Relaxed crystal structures

RaSn2As2 (R-3m), relaxed in rev-vdW-DF2:
{"group": "R-3m", "cell": {"a": 4.348, "c": 28.241}, "sites": [["Ra", "3a", 0, 0, 0], ["Sn", "6c", 0, 0, 0.2077], ["As", "6c", 0, 0, 0.4118]]}

NaSn2As2 (R-3m), relaxed in rev-vdW-DF2:
{"group": "R-3m", "cell": {"a": 4.047, "c": 27.69}, "sites": [["Na", "3a", 0, 0, 0], ["Sn", "6c", 0, 0, 0.2111], ["As", "6c", 0, 0, 0.4059]]}

NaSn2P2 (R-3m), relaxed in rev-vdW-DF2:
{"group": "R-3m", "cell": {"a": 3.918, "c": 27.252}, "sites": [["Na", "3a", 0, 0, 0], ["Sn", "6c", 0, 0, 0.213], ["P", "6c", 0, 0, 0.4059]]}

NaSn2P2 (R-3m), relaxed in r2SCAN+rVV10:
{"group": "R-3m", "cell": {"a": 3.893, "c": 26.968}, "sites": [["Na", "3a", 0, 0, 0], ["Sn", "6c", 0, 0, 0.2128], ["P", "6c", 0, 0, 0.4063]]}

LiSn2P2 (R-3m), relaxed in rev-vdW-DF2:
{"group": "R-3m", "cell": {"a": 3.886, "c": 25.122}, "sites": [["Li", "3a", 0, 0, 0], ["Sn", "6c", 0, 0, 0.2167], ["P", "6c", 0, 0, 0.3967]]}

KPt2Sn2 (R-3m), relaxed in rev-vdW-DF2:
{"group": "R-3m", "cell": {"a": 4.196, "c": 27.277}, "sites": [["K", "3a", 0, 0, 0], ["Sn", "6c", 0, 0, 0.2367], ["Pt", "6c", 0, 0, 0.1356]]}

PtSn (P63/mmc), relaxed in rev-vdW-DF2:
{"group": "P6_3/mmc", "cell": {"a": 4.156, "c": 5.491}, "sites": [["Pt", "2a", 0, 0, 0], ["Sn", "2c", "1/3", "2/3", 0.25]]}

LiSn2P2 (R-3m), relaxed in rev-vdW-DF2:
{"group": "R-3m", "cell": {"a": 3.862, "c": 25.751}, "sites": [["Li", "3a", 0, 0, 0], ["Sn", "6c", 0, 0, 0.1176], ["P", "6c", 0, 0, 0.398]]}

LiSn2P2 (R-3m), relaxed in rev-vdW-DF2:
{"group": "R-3m", "cell": {"a": 3.819, "c": 26.931}, "sites": [["Li", "3a", 0, 0, 0], ["Sn", "6c", 0, 0, 0.1133], ["P", "6c", 0, 0, 0.7278]]}

LiSn2As2 (R-3m), relaxed in rev-vdW-DF2:
{"group": "R-3m", "cell": {"a": 3.951, "c": 27.158}, "sites": [["Li", "3a", 0, 0, 0], ["Sn", "6c", 0, 0, 0.1146], ["As", "6c", 0, 0, 0.7264]]}

CuSn2P2 (R-3m), relaxed in rev-vdW-DF2:
{"group": "R-3m", "cell": {"a": 3.842, "c": 24.678}, "sites": [["Cu", "3a", 0, 0, 0], ["Sn", "6c", 0, 0, 0.1135], ["P", "6c", 0, 0, 0.3868]]}

CuSn2P2 (R-3m), relaxed in rev-vdW-DF2:
{"group": "R-3m", "cell": {"a": 3.803, "c": 24.194}, "sites": [["Cu", "3a", 0, 0, 0], ["Sn", "6c", 0, 0, 0.2176], ["P", "6c", 0, 0, 0.3875]]}

AgSn2P2 (R-3m), relaxed in rev-vdW-DF2:
{"group": "R-3m", "cell": {"a": 3.901, "c": 26.016}, "sites": [["Ag", "3a", 0, 0, 0], ["Sn", "6c", 0, 0, 0.1171], ["P", "6c", 0, 0, 0.3974]]}

MgSn2P2 (R-3m), relaxed in rev-vdW-DF2:
{"group": "R-3m", "cell": {"a": 3.883, "c": 26.187}, "sites": [["Mg", "3a", 0, 0, 0], ["Sn", "6c", 0, 0, 0.1192], ["P", "6c", 0, 0, 0.395]]}

MgSn2P2 (R-3m), relaxed in rev-vdW-DF2:
{"group": "R-3m", "cell": {"a": 3.942, "c": 25.127}, "sites": [["Mg", "3a", 0, 0, 0], ["Sn", "6c", 0, 0, 0.2145], ["P", "6c", 0, 0, 0.3953]]}
